Relaxed surfaces of Ti5HfC3 (C2/m)

Miller indices refer to the conventional cell with roughly a = 10.7 Å, b = 6.2 Å, c = 15.1 Å, beta = 90.1°. A slab's termination, or an adsorbate's site, needn't be the most stable one. Unless it was free, the lattice is the bulk crystal's, which may come from another functional.

A (11-2) slab (36 C, 12 Hf and 60 Ti atoms), relaxed in r2SCAN with the first 36 atoms held:
108
Lattice="6.1755 0 0 -0.0442 18.5244 0 0 0 26.1137" pbc="T T F"
Ti 1.623 4.655 11.872
Ti 4.504 4.662 11.875
C 3.053 6.2 11.93
Ti 1.625 10.804 11.9
Hf 1.467 13.903 11.941
Ti 1.588 17.004 11.894
Ti 4.5 16.995 11.904
C 3.083 0.001 11.993
Ti 1.632 1.538 12.049
C 3.068 3.1 11.962
Ti 1.592 7.73 12.019
Ti 4.504 7.721 12.03
C 3.041 9.248 11.972
Hf 4.625 10.822 11.982
C 3.046 12.363 11.962
Ti 4.467 13.921 12.024
C 3.051 15.477 11.951
Ti 4.513 1.546 12.052
Ti 3.06 0.098 14.085
Ti 3.069 2.986 14.083
Hf 6.157 3.126 14.139
C 1.487 7.762 14.134
C 4.608 7.763 14.139
Ti 3.042 9.18 14.086
Ti 3.034 12.462 14.077
C 1.492 13.913 14.148
C 4.58 13.913 14.148
Ti 3.025 15.361 14.053
Ti 6.162 0.122 14.209
C 1.542 1.539 14.162
C 4.596 1.538 14.156
Hf 3.047 6.175 14.156
Ti 6.135 6.315 14.212
Ti 6.144 9.203 14.21
Ti 6.135 12.465 14.242
Ti 6.126 15.363 14.218
C 6.156 3.061 7.509
C -0.003 6.154 7.544
C -0.009 9.244 7.519
C -0.026 12.407 7.531
C 6.124 18.518 7.496
Hf 4.61 10.805 7.596
C -0.036 15.421 7.567
Ti 1.377 1.529 7.671
Ti 4.771 1.526 7.669
Ti 1.415 4.602 7.72
Ti 4.732 4.628 7.721
Hf 1.539 7.721 7.673
Ti 1.385 10.843 7.731
Ti 1.375 16.972 7.717
Ti 4.705 16.968 7.717
Ti 4.795 7.69 7.78
Ti 1.369 13.901 7.814
Ti 4.736 13.914 7.782
Ti -0.009 6.1 9.736
Ti 6.146 9.336 9.719
Ti 6.118 12.269 9.711
Ti 6.114 15.52 9.73
Ti 6.126 18.443 9.708
Hf 3.084 0.025 9.762
Hf 6.155 3.052 9.812
Ti 3.072 3.223 9.823
C 1.534 4.658 9.787
C 4.612 4.668 9.788
Ti 3.074 6.1 9.817
Ti 3.056 9.36 9.847
C 1.495 10.807 9.808
C 4.604 10.794 9.768
Ti 3.053 12.247 9.831
Ti 3.045 15.567 9.821
C 1.465 16.972 9.795
C 4.612 16.974 9.801
C 6.151 0.044 16.306
Ti 1.428 1.565 16.284
Ti 4.707 1.585 16.281
C 6.158 3.111 16.348
C 6.147 6.177 16.307
Ti 1.398 7.748 16.268
Ti 4.704 7.738 16.266
C 6.129 9.299 16.303
C 6.111 12.338 16.326
Ti 4.698 13.904 16.289
C 6.1 15.481 16.323
Hf 4.499 17.009 16.301
Ti 1.436 4.636 16.404
Ti 4.692 4.633 16.402
Ti 1.423 10.818 16.378
Ti 4.655 10.82 16.365
Hf 1.505 13.935 16.368
Ti 1.366 17.029 16.39
Ti 3.066 3.245 18.348
Ti 3.037 9.439 18.296
Ti 6.154 3.202 18.405
Ti 6.15 6.046 18.389
Hf 3.063 6.178 18.401
Ti 3.051 12.224 18.398
Ti 6.129 12.256 18.391
Ti 6.069 15.616 18.403
Ti 2.961 18.455 18.366
Ti 6.063 18.461 18.382
Hf 6.13 9.293 18.488
Ti 2.973 15.663 18.461
C 1.522 4.621 18.585
C 4.606 4.62 18.583
C 4.555 10.85 18.562
C 1.529 10.85 18.579
C 4.501 17.045 18.594
C 1.439 17.051 18.595

A (001) slab (12 C, 4 Hf and 20 Ti atoms), relaxed in r2SCAN with the first 12 atoms held:
36
Lattice="6.1755 0 0 3.0681 5.3595 0 0 0 28.872" pbc="T T F"
C 6.148 3.565 12.508
Ti 6.174 1.918 13.82
Ti 4.732 4.406 13.82
Hf 7.733 4.484 13.786
Ti 3.073 1.782 13.913
C 4.619 2.678 15.055
C 7.707 2.678 15.055
C 6.153 5.358 15.055
Ti 6.166 3.575 16.197
Hf 1.506 0.873 16.324
Ti 4.507 0.951 16.291
Ti 3.064 3.439 16.291
C 0 0 7.769
Hf 6.153 3.568 8.722
Ti 1.435 0.832 8.844
Ti 4.732 0.824 8.841
Ti 3.066 3.697 8.841
C 7.702 4.466 10.048
C 6.159 1.782 10.051
C 4.607 4.46 10.051
Ti 0.015 0.008 11.232
Ti 7.613 2.729 11.238
Ti 6.15 5.251 11.238
Ti 4.698 2.724 11.255
C 3.092 1.793 17.602
Ti 3.089 0.11 18.89
Ti 1.63 2.626 18.89
Ti 4.537 2.631 18.878
Ti 9.23 5.351 18.928
C 1.531 0.888 20.074
C 4.636 0.894 20.072
C 3.08 3.579 20.072
Ti 6.172 1.684 21.24
Ti 4.528 4.519 21.24
Ti 7.774 4.508 21.231
Hf 3.084 1.788 21.413

A (001) slab (12 C, 4 Hf and 20 Ti atoms), relaxed in r2SCAN with the first 12 atoms held:
36
Lattice="6.1755 0 0 3.0681 5.3595 0 0 0 28.832" pbc="T T F"
C 9.239 5.357 12.508
Hf 6.15 3.566 13.746
Ti 1.431 0.83 13.833
Ti 4.726 0.823 13.828
Ti 3.062 3.693 13.828
C 6.155 1.765 15.054
C 4.589 4.465 15.054
C 7.711 4.471 15.052
Ti 0.003 0.002 16.186
Ti 7.606 2.726 16.238
Ti 6.145 5.247 16.238
Ti 4.695 2.722 16.251
C 3.085 1.789 7.712
Ti 0.001 0 8.846
Ti 3.087 0.133 8.78
Ti 1.65 2.613 8.78
Ti 4.514 2.617 8.783
C 1.525 0.884 9.97
C 4.646 0.884 9.97
C 3.076 3.593 9.97
Ti 6.172 1.667 11.201
Ti 4.513 4.528 11.201
Ti 7.8 4.523 11.194
Hf 3.084 1.788 11.328
C 6.142 3.561 17.512
Ti 6.182 1.906 18.818
Ti 4.725 4.418 18.818
Hf 7.724 4.479 18.79
Ti 3.049 1.768 18.907
C 4.612 2.674 20.017
C 3.072 0.004 20.079
C 1.53 2.664 20.079
Ti 4.505 0.991 21.25
Ti 3.098 3.417 21.25
Ti 6.139 3.56 21.157
Hf 1.543 0.894 21.395

A (001) slab (24 C, 8 Hf and 40 Ti atoms), relaxed in r2SCAN:
72
Lattice="6.1755 0 0 0.0394 10.7189 0 0 0 30.1103" pbc="T T F"
C 0.003 0.003 7.771
Hf 3.09 1.782 8.716
Hf 6.196 7.145 8.713
Ti 6.176 1.666 8.83
Ti 1.478 9.876 8.837
Ti 4.773 9.884 8.836
Ti 1.648 4.523 8.867
Ti 4.57 4.512 8.872
Ti 3.11 7.021 8.864
C 1.536 0.894 10.049
C 4.643 0.888 10.048
C 3.095 3.57 10.034
C 1.572 6.247 10.041
C 4.648 6.253 10.043
C 6.202 8.941 10.05
Ti 3.084 0.103 11.235
Ti 1.635 2.636 11.245
Ti 4.544 2.631 11.232
Ti 3.121 5.345 11.188
Ti 6.192 5.471 11.228
Ti 1.481 7.982 11.229
Ti 4.739 7.987 11.244
Ti 0.055 10.709 11.219
C 3.082 1.791 12.505
C 6.19 7.155 12.508
Hf 4.667 0.874 13.786
Ti 1.663 0.951 13.817
Ti 3.107 3.441 13.817
Hf 1.6 6.234 13.787
Ti 4.77 6.313 13.82
Ti 0.039 8.803 13.821
Ti 6.182 3.577 13.917
Ti 3.113 8.938 13.914
C 3.085 0.002 15.057
C 1.551 2.681 15.055
C 4.639 2.681 15.055
C 6.193 5.361 15.053
C 1.571 8.041 15.055
C 4.659 8.041 15.055
Ti 3.097 1.785 16.193
Ti 0.029 7.143 16.196
Ti 6.171 1.921 16.294
Ti 1.44 4.411 16.293
Hf 4.611 4.488 16.324
Ti 3.103 7.278 16.29
Hf 1.541 9.847 16.323
Ti 4.547 9.768 16.29
C 0.021 3.571 17.605
C 3.128 8.926 17.602
Ti 6.157 0.017 18.922
Ti 1.467 2.726 18.865
Ti 4.734 2.731 18.878
Ti 6.194 5.259 18.875
Ti 3.087 5.373 18.892
Ti 1.661 8.099 18.881
Ti 4.578 8.095 18.867
Ti 3.125 10.61 18.882
C 0.008 1.793 20.076
C 1.567 4.468 20.062
C 4.635 4.475 20.063
C 3.115 7.141 20.06
C 1.57 9.834 20.069
C 4.669 9.828 20.067
Ti 1.455 0.839 21.244
Ti 4.708 0.85 21.238
Ti 6.207 9.06 21.247
Ti 3.102 3.696 21.28
Ti 1.664 6.205 21.273
Ti 4.545 6.197 21.275
Hf 6.188 3.58 21.394
Hf 3.121 8.936 21.397
C 3.1 5.359 22.339

A (223) slab (60 C, 20 Hf and 100 Ti atoms), relaxed in r2SCAN with the first 111 atoms held:
180
Lattice="6.1755 0 0 -3.0384 34.2341 0 0 0 30.767" pbc="T T F"
Ti -0.011 28.627 11.773
Ti -0.031 14.166 11.912
C 3.086 21.416 11.853
Ti 3.071 14.066 11.988
Ti -1.642 31.208 12.052
Ti 1.622 31.222 12.055
C -0.029 6.887 12.231
C -1.536 24.014 12.213
C 1.518 24.018 12.209
Ti -1.448 16.849 12.384
Hf 1.552 16.783 12.437
Ti -0.005 34.022 12.477
C -0.01 26.68 12.622
Ti 3.097 33.876 12.553
Ti 3.059 19.484 12.691
Hf 1.467 2.343 12.807
Ti -0.015 19.338 12.767
Ti 4.467 2.277 12.86
C 3.048 12.239 13.013
C -1.538 29.342 13.035
C 1.517 29.347 13.031
Ti -1.641 22.138 13.189
Ti 1.623 22.152 13.192
Ti 3.05 4.96 13.332
Ti -0.052 5.06 13.256
C 3.071 31.944 13.391
Ti -0.009 24.733 13.471
Ti 1.4 7.527 13.638
Ti 4.695 7.526 13.63
Hf 3.079 24.746 13.621
C 1.492 0.375 13.805
C 4.58 0.375 13.805
C -0.027 17.492 13.805
Hf 3.042 10.239 13.988
Ti -1.454 27.458 13.971
Ti 1.426 27.458 13.979
Ti -0.045 10.251 14.139
C 3.051 3.04 14.219
Ti 3.072 30.024 14.277
Ti 1.587 12.846 14.421
Ti 4.499 12.832 14.417
Ti -0.002 29.924 14.354
C 1.484 5.642 14.574
C 4.605 5.638 14.578
C 3.074 22.745 14.597
Ti 1.654 32.707 14.749
Ti -0.039 15.646 14.842
Hf -1.52 32.641 14.802
Ti 3.062 15.5 14.919
C -0.044 8.304 14.988
Ti -0.049 0.962 15.133
Ti 3.025 1.108 15.057
Ti 1.394 18.135 15.226
Hf -1.606 18.201 15.173
C 1.482 10.97 15.397
C 4.603 10.966 15.401
C -0.025 28.097 15.378
Ti 1.588 3.776 15.558
Ti 4.5 3.762 15.555
Ti 3.05 20.918 15.621
Ti -0.023 20.818 15.698
Ti -0.043 6.357 15.836
C 3.036 13.568 15.756
Hf 3.045 6.37 15.987
Ti -1.673 23.385 16.004
Ti 1.622 23.384 15.996
C 1.507 16.233 16.17
C 4.595 16.233 16.17
C 3.076 33.35 16.17
Ti 1.392 9.082 16.345
Ti 4.687 9.081 16.337
Hf -0.031 26.097 16.354
Ti 3.057 26.109 16.504
Ti 3.037 11.648 16.643
C -0.022 18.898 16.584
Ti -0.036 11.548 16.719
Ti -1.485 28.704 16.786
Ti 1.426 28.69 16.783
C -1.589 21.5 16.94
C 1.532 21.496 16.944
C 3.039 4.369 16.962
Ti 1.62 14.331 17.115
Hf 4.621 14.265 17.168
Ti 3.063 31.504 17.208
Ti -0.011 31.358 17.284
Ti -0.048 16.966 17.422
C 3.058 24.162 17.353
Ti 3.054 16.82 17.499
Hf 1.496 34.059 17.538
Ti -1.678 33.993 17.591
C -0.059 9.721 17.744
C -1.591 26.828 17.763
C 1.531 26.824 17.766
Ti -1.485 19.634 17.923
Ti 1.427 19.62 17.92
Ti 3.016 2.542 17.987
Ti -0.058 2.442 18.063
C -0.037 29.426 18.122
Ti 3.059 22.215 18.202
Ti 1.588 5.008 18.361
Ti 4.468 5.009 18.369
Hf -0.028 22.228 18.352
C 3.041 14.974 18.536
C -1.566 32.091 18.536
C 1.522 32.091 18.536
Hf -0.065 7.721 18.719
Ti -1.681 24.94 18.71
Ti 1.614 24.94 18.702
C 6.119 0.522 18.95
Ti 3.023 7.733 18.87
Ti -0.036 27.506 19.009
C 3.058 9.267 7.736
Ti -0.028 7.551 8.715
Ti 3.058 7.582 8.672
Ti 1.644 10.047 8.909
Ti 4.472 10.048 8.914
Hf -0.038 12.854 9.21
Ti 3.05 12.731 9.428
C -0.026 5.789 9.49
Ti 1.395 15.339 9.712
Ti 4.657 15.373 9.769
C 1.531 8.161 9.901
C 4.586 8.161 9.899
Ti 3.102 18.168 10.149
C -0.015 25.245 10.089
Ti -0.022 18.031 10.211
C 3.054 10.81 10.271
Hf 1.602 20.69 10.352
Ti -1.641 20.622 10.538
C 1.522 13.477 10.652
C 4.587 13.48 10.65
Ti 1.384 6.23 10.832
Ti 4.732 6.235 10.826
Ti -0.007 23.444 10.875
C -0.031 16.095 11.022
Ti 3.079 23.329 10.993
Ti 3.058 8.855 11.201
Hf -0.03 8.929 11.31
Ti -1.439 25.923 11.258
Ti 1.416 25.926 11.257
C 1.529 18.767 11.422
C -1.556 18.752 11.45
Ti 1.601 11.603 11.613
Ti 4.506 11.599 11.615
Hf 3.076 28.719 11.578
Ti 1.393 10.334 19.149
Ti 4.663 10.343 19.145
Ti 3.049 27.396 19.104
C 1.497 3.131 19.32
C 4.562 3.137 19.322
Ti 3.003 13.126 19.533
Ti -1.489 30.227 19.497
Ti -0.02 12.997 19.58
C 3.028 5.791 19.717
Hf 1.466 30.139 19.652
Ti 3.082 32.811 19.774
Ti 4.451 15.634 19.933
Hf 1.514 15.775 19.917
C 3.055 25.598 19.882
Ti -0.055 32.695 19.865
C 1.495 8.445 20.141
C 4.546 8.458 20.148
Ti 1.417 1.254 20.223
Ti 4.69 1.281 20.263
C -0.07 11.069 20.516
Ti 3.031 3.868 20.558
C -0.153 30.947 20.739
Hf -0.05 3.755 20.771
C 4.581 13.725 20.802
C 1.485 13.742 20.873
Ti 1.594 6.53 21.079
Ti 4.451 6.543 21.087
Ti -0.054 9.147 21.343
Ti 3.007 9.002 21.467
Ti 4.648 11.915 21.839
Hf 1.428 11.82 22.005
Ti 3.069 14.33 22.062
Ti -0.094 14.36 22.089
C 3.019 7.203 22.259
C -0.194 12.707 23.077

A (40-1) slab (48 C, 16 Hf and 80 Ti atoms), relaxed in r2SCAN with the first 63 atoms held:
144
Lattice="6.1952 0 0 -3.0976 30.6871 0 0 0 27.5017" pbc="T T F"
Ti 1.438 7.319 11.509
Ti 4.757 7.319 11.509
Hf 0 22.623 11.479
C 3.098 0.928 11.66
Hf 3.098 9.92 11.842
Ti -1.66 25.225 11.812
Ti 1.66 25.225 11.812
Ti 0 9.803 11.907
C 1.561 3.587 12.078
C 4.634 3.587 12.078
C 0 18.934 12.11
Ti 3.098 27.913 12.222
Ti 0 27.992 12.29
Ti 1.64 12.609 12.368
Ti 4.555 12.609 12.368
C 0 6.167 12.528
Ti -1.439 30.46 12.713
Ti 1.439 30.46 12.713
Hf 3.098 15.209 12.761
Ti 0 15.143 12.886
C 1.549 8.832 12.976
C 4.646 8.832 12.976
C 3.098 24.176 12.976
Ti 3.098 2.521 13.065
Hf 0 2.455 13.19
Ti -1.439 17.891 13.239
Ti 1.439 17.891 13.239
C 3.098 11.497 13.423
Ti 1.457 5.055 13.583
Ti 4.738 5.055 13.583
Ti 0 20.359 13.661
Ti 3.098 20.438 13.729
C 0 29.417 13.842
C 1.537 14.077 13.873
C 4.659 14.077 13.873
Ti 3.098 7.86 14.044
Hf 0 7.744 14.11
Ti -1.66 23.126 14.14
Ti 1.66 23.126 14.14
C 0 16.736 14.291
Ti 1.66 10.345 14.442
Ti 4.536 10.345 14.442
Ti 3.098 25.611 14.538
Hf 0 25.728 14.472
C 0 4.055 14.74
C -1.537 19.395 14.709
C 1.537 19.395 14.709
Ti 3.098 13.034 14.853
Ti 0 13.112 14.921
Ti -1.457 28.417 14.999
Ti 1.457 28.417 14.999
C 3.098 21.974 15.159
Ti -1.439 15.581 15.343
Ti 1.439 15.581 15.343
Hf 3.098 0.329 15.392
Ti 0 0.264 15.517
C 3.098 9.296 15.606
C -1.549 24.64 15.606
C 1.549 24.64 15.606
Ti 0 18.329 15.696
Hf 3.098 18.263 15.821
Ti 1.439 3.011 15.869
Ti 4.756 3.011 15.869
Ti 3.098 14.287 7.732
Hf 0 14.421 7.665
Ti 1.719 16.966 8.012
Ti 4.477 16.966 8.012
Ti 3.098 19.483 8.435
Ti 0 19.524 8.518
C 1.529 13.157 8.595
C 4.666 13.157 8.595
C 3.098 28.354 8.75
Ti -1.458 22.19 8.912
Ti 1.458 22.19 8.912
C 3.098 15.852 9.102
Hf 3.098 24.814 9.174
Ti 0 24.649 9.314
C -1.564 18.489 9.433
C 1.564 18.489 9.433
Ti 0 12.301 9.699
Ti 3.098 12.284 9.685
Ti -1.654 27.467 9.739
Ti 1.654 27.467 9.739
C 0 21.06 9.899
Hf 3.098 30.062 10.007
Ti 1.639 14.697 10.13
Ti 4.556 14.697 10.13
C -1.567 23.715 10.336
C 1.567 23.715 10.336
Ti 0 30.059 10.271
Ti 3.098 17.457 10.469
Ti 1.694 2.079 10.625
Ti 4.501 2.079 10.625
C 0 8.316 10.602
Hf 0 17.348 10.553
C 3.098 26.362 10.797
Ti 3.098 4.532 11.036
Ti -1.461 19.945 10.966
Ti 1.461 19.945 10.966
Ti 0 4.613 11.138
C 3.098 13.636 11.23
C -1.552 28.976 11.217
C 1.552 28.976 11.217
Ti 3.098 22.741 11.409
C 0 27.298 16.063
Ti -1.655 20.861 16.218
Ti 1.655 20.861 16.218
Ti 0 5.479 16.296
Ti 3.098 5.562 16.318
C 0 14.649 16.537
C -1.561 29.89 16.523
C 1.561 29.89 16.523
Ti 1.653 8.258 16.748
Ti 4.542 8.258 16.748
Ti 0 23.68 16.671
Hf 3.098 23.54 16.763
C 0 1.866 16.921
Hf 0 10.873 17.009
Ti 3.098 10.756 17.145
Ti -1.44 26.148 17.087
Ti 1.44 26.148 17.087
C 3.098 19.928 17.166
C 1.555 4.503 17.355
C 4.64 4.503 17.355
Ti 1.411 13.461 17.445
Ti 4.784 13.461 17.445
Ti 0 28.851 17.447
Ti 3.098 28.938 17.553
C 3.098 7.123 17.768
Ti 1.401 0.72 17.963
Ti 4.794 0.72 17.963
C 0 25.137 17.992
C 1.557 9.768 18.192
C 4.638 9.768 18.192
Ti 0 3.422 18.308
Hf 3.098 3.425 18.565
C 0 12.527 18.643
Ti 1.657 6.019 18.824
Ti 4.538 6.019 18.824
Ti 0 8.904 19.254
Hf 3.098 8.705 19.376
Ti 1.442 11.318 19.535
Ti 4.754 11.318 19.535
C 3.098 5.139 19.819
